Relaxed structures: P4/nmm LaSF(001) on Pnma CsPbBr3(010)

4 cells of LaSF(001) on 1 of CsPbBr3(010), with [010] along [001]; the film is strained by +4.4% and −1.7% in the plane and −1.3% along its normal. The learned potential PET-MAD placed the film on the substrate, for up to three pairs of terminations. DFT then relaxed up to 6 Å on each side of the interface, with the rest of the substrate held and the rest of the film rigid, and the same atoms of each slab alone.

The interface (24 Br, 8 Cs, 24 F, 24 La, 8 Pb and 24 S atoms), relaxed in r2SCAN+rVV10:
112
Lattice="7.9385 0 0 0 8.429 0 0 0 56" pbc="T T F"
Br 0.334 0.029 7.005
Br 3.622 4.257 7.01
Cs 7.91 3.66 7.292
Cs 4.011 7.874 7.292
Br 5.485 1.664 9.611
Br 6.424 5.88 9.614
Pb 3.96 4.213 9.932
Pb 0.011 8.424 9.928
Br 1.503 2.573 10.402
Br 2.468 6.785 10.401
Cs 3.791 0.582 12.964
Br 4.482 4.184 12.964
Cs 0.179 4.796 12.964
Br 7.426 8.398 12.964
Br 1.507 2.561 15.495
Br 2.463 6.776 15.495
Pb 0 0 15.903
Pb 3.969 4.215 15.903
Br 5.476 1.653 16.311
Br 6.432 5.868 16.311
Br 0.513 0.031 18.842
Cs 7.76 3.633 18.842
Br 3.457 4.245 18.842
Cs 4.148 7.847 18.842
Br 5.476 1.653 21.373
Br 6.432 5.868 21.373
Pb 0 0 21.781
Pb 3.969 4.215 21.781
Br 1.507 2.561 22.19
Br 2.463 6.776 22.19
Br 4.438 4.107 24.682
Br 7.449 8.322 24.679
Cs 0.14 4.703 24.843
Cs 3.802 0.485 24.872
Pb 7.864 0.48 27.686
Pb 3.939 4.694 27.683
Br 1.923 2.607 27.941
Br 1.917 6.808 27.946
Br 5.877 2.579 28.073
Br 5.895 6.817 28.067
S 7.881 0.476 30.428
S 3.9 4.691 30.425
S 3.892 0.478 30.512
S 7.881 4.692 30.509
La 1.919 2.585 31.243
La 1.919 6.799 31.243
La 5.888 2.583 31.255
La 5.888 6.798 31.254
F 7.876 2.536 32.789
F 3.9 2.631 32.79
F 3.901 6.749 32.789
F 7.875 6.844 32.79
F 1.88 0.475 32.862
F 5.924 0.475 32.855
F 1.957 4.689 32.859
F 5.852 4.69 32.856
La 3.901 0.475 34.369
La 7.873 0.475 34.426
La 3.903 4.689 34.427
La 7.874 4.69 34.369
S 1.919 2.582 35.193
S 5.888 2.582 35.193
S 1.919 6.797 35.193
S 5.888 6.797 35.193
S 3.904 0.474 37.295
S 7.873 0.474 37.295
S 3.904 4.689 37.295
S 7.873 4.689 37.295
La 1.919 2.582 38.09
La 5.888 2.582 38.09
La 1.919 6.796 38.09
La 5.888 6.796 38.09
F 3.903 2.581 39.642
F 7.872 2.581 39.642
F 3.903 6.795 39.642
F 7.872 6.795 39.642
F 1.919 0.475 39.688
F 5.888 0.475 39.688
F 1.919 4.689 39.688
F 5.888 4.689 39.688
La 3.903 0.475 41.24
La 7.873 0.475 41.24
La 3.903 4.689 41.24
La 7.873 4.689 41.24
S 1.919 2.582 42.035
S 5.888 2.582 42.035
S 1.919 6.797 42.035
S 5.888 6.797 42.035
S 3.904 0.474 44.138
S 7.873 0.474 44.138
S 3.904 4.689 44.138
S 7.873 4.689 44.138
La 1.915 2.579 44.93
La 5.884 2.579 44.93
La 1.915 6.794 44.93
La 5.884 6.794 44.93
F 1.92 0.475 46.547
F 5.889 0.475 46.547
F 3.903 2.577 46.49
F 7.872 2.577 46.49
F 1.92 4.689 46.547
F 5.889 4.689 46.547
F 3.903 6.792 46.49
F 7.872 6.792 46.49
La 3.9 0.472 48.111
La 7.869 0.472 48.111
La 3.9 4.686 48.111
La 7.869 4.686 48.111
S 1.913 2.585 48.981
S 5.883 2.585 48.981
S 1.913 6.799 48.981
S 5.883 6.799 48.981

The strained slab of P4/nmm LaSF(001) alone (24 F, 24 La and 24 S atoms), relaxed in r2SCAN+rVV10:
72
Lattice="7.9385 0 0 0 8.429 0 0 0 32" pbc="T T F"
S 3.901 0.469 6.71
S 7.87 0.469 6.71
S 3.901 4.684 6.71
S 7.87 4.684 6.71
La 1.917 2.576 7.578
La 5.886 2.576 7.578
La 1.917 6.791 7.578
La 5.886 6.791 7.578
F 3.901 2.576 9.122
F 7.871 2.576 9.122
F 3.901 6.791 9.122
F 7.871 6.791 9.122
F 1.916 0.469 9.189
F 5.886 0.469 9.189
F 1.916 4.684 9.189
F 5.886 4.684 9.189
La 3.901 0.47 10.726
La 7.87 0.47 10.726
La 3.901 4.684 10.726
La 7.87 4.684 10.726
S 1.916 2.577 11.528
S 5.885 2.577 11.528
S 1.916 6.792 11.528
S 5.885 6.792 11.528
S 3.901 0.469 13.63
S 7.87 0.469 13.63
S 3.901 4.684 13.63
S 7.87 4.684 13.63
La 1.916 2.577 14.425
La 5.885 2.577 14.425
La 1.916 6.792 14.425
La 5.885 6.792 14.425
F 1.916 0.47 16.023
F 5.886 0.47 16.023
F 3.901 2.576 15.977
F 7.87 2.576 15.977
F 1.916 4.685 16.023
F 5.886 4.685 16.023
F 3.901 6.791 15.977
F 7.87 6.791 15.977
La 3.901 0.47 17.575
La 7.87 0.47 17.575
La 3.901 4.684 17.575
La 7.87 4.684 17.575
S 1.916 2.577 18.37
S 5.885 2.577 18.37
S 1.916 6.792 18.37
S 5.885 6.792 18.37
S 3.901 0.469 20.473
S 7.87 0.469 20.473
S 3.901 4.684 20.473
S 7.87 4.684 20.473
La 1.912 2.575 21.265
La 5.881 2.575 21.265
La 1.912 6.789 21.265
La 5.881 6.789 21.265
F 3.901 2.572 22.825
F 7.87 2.572 22.825
F 3.901 6.787 22.825
F 7.87 6.787 22.825
F 1.917 0.47 22.882
F 5.887 0.47 22.882
F 1.917 4.685 22.882
F 5.887 4.685 22.882
La 3.898 0.467 24.446
La 7.867 0.467 24.446
La 3.898 4.681 24.446
La 7.867 4.681 24.446
S 1.911 2.58 25.317
S 5.88 2.58 25.317
S 1.911 6.794 25.317
S 5.88 6.794 25.317

The interface (24 Br, 8 Cs, 24 F, 24 La, 8 Pb and 24 S atoms), relaxed in r2SCAN+rVV10:
112
Lattice="7.9385 0 0 0 8.429 0 0 0 56" pbc="T T F"
Br 1.505 2.503 6.988
Br 2.477 6.724 6.988
Pb 3.928 4.142 7.211
Pb 0.044 8.354 7.211
Br 5.606 1.722 7.769
Br 6.309 5.936 7.776
Br 0.515 0.004 10.037
Br 3.457 4.221 10.041
Cs 7.768 3.653 10.087
Cs 4.153 7.87 10.086
Br 5.476 1.653 12.633
Br 6.432 5.868 12.633
Pb 0 0 13.041
Pb 3.969 4.215 13.041
Br 1.507 2.561 13.45
Br 2.463 6.776 13.45
Cs 3.791 0.582 15.981
Br 4.482 4.184 15.981
Cs 0.179 4.796 15.981
Br 7.426 8.398 15.981
Br 1.507 2.561 18.512
Br 2.463 6.776 18.512
Pb 0 0 18.92
Pb 3.969 4.215 18.92
Br 5.476 1.653 19.328
Br 6.432 5.868 19.328
Br 0.513 0.031 21.859
Cs 7.76 3.633 21.859
Br 3.457 4.245 21.859
Cs 4.148 7.847 21.859
Br 5.499 1.679 24.384
Br 6.387 5.886 24.383
Pb 3.945 4.216 24.831
Pb 7.93 8.427 24.83
Br 1.511 2.53 25.053
Br 2.432 6.751 25.056
Cs 3.873 0.548 27.457
Cs 0.071 4.747 27.458
Br 4.072 4.179 27.819
Br 7.729 8.384 27.811
S 1.922 2.004 30.338
S 1.907 6.214 30.343
S 5.865 1.988 30.386
S 5.903 6.209 30.388
La 3.901 4.106 31.03
La 7.865 8.322 31.029
La 7.865 4.095 31.411
La 3.898 8.309 31.412
F 7.872 2.014 32.845
F 1.96 4.1 32.768
F 5.835 4.096 32.781
F 3.89 6.229 32.847
F 1.864 8.316 32.767
F 5.928 8.312 32.783
F 3.886 1.957 32.858
F 7.875 6.171 32.86
La 1.911 1.989 34.386
La 5.879 1.988 34.38
La 1.911 6.203 34.386
La 5.882 6.203 34.38
S 3.896 4.095 35.181
S 7.865 4.095 35.181
S 3.896 8.309 35.181
S 7.865 8.309 35.181
S 1.911 1.987 37.284
S 5.881 1.987 37.284
S 1.911 6.201 37.284
S 5.881 6.201 37.284
La 3.896 4.094 38.078
La 7.865 4.094 38.078
La 3.896 8.309 38.078
La 7.865 8.309 38.078
F 1.911 4.093 39.631
F 5.88 4.093 39.631
F 1.911 8.308 39.631
F 5.88 8.308 39.631
F 3.896 1.988 39.677
F 7.865 1.988 39.677
F 3.896 6.202 39.677
F 7.865 6.202 39.677
La 1.911 1.987 41.229
La 5.88 1.987 41.229
La 1.911 6.202 41.229
La 5.88 6.202 41.229
S 3.896 4.095 42.024
S 7.865 4.095 42.024
S 3.896 8.309 42.024
S 7.865 8.309 42.024
S 1.911 1.987 44.126
S 5.881 1.987 44.126
S 1.911 6.201 44.126
S 5.881 6.201 44.126
La 3.892 4.092 44.919
La 7.861 4.092 44.919
La 3.892 8.306 44.919
La 7.861 8.306 44.919
F 3.897 1.987 46.536
F 7.866 1.987 46.536
F 1.911 4.09 46.479
F 5.88 4.09 46.479
F 3.897 6.202 46.536
F 7.866 6.202 46.536
F 1.911 8.304 46.479
F 5.88 8.304 46.479
La 1.908 1.984 48.1
La 5.877 1.984 48.1
La 1.908 6.199 48.1
La 5.877 6.199 48.1
S 3.891 4.097 48.97
S 7.86 4.097 48.97
S 3.891 8.312 48.97
S 7.86 8.312 48.97
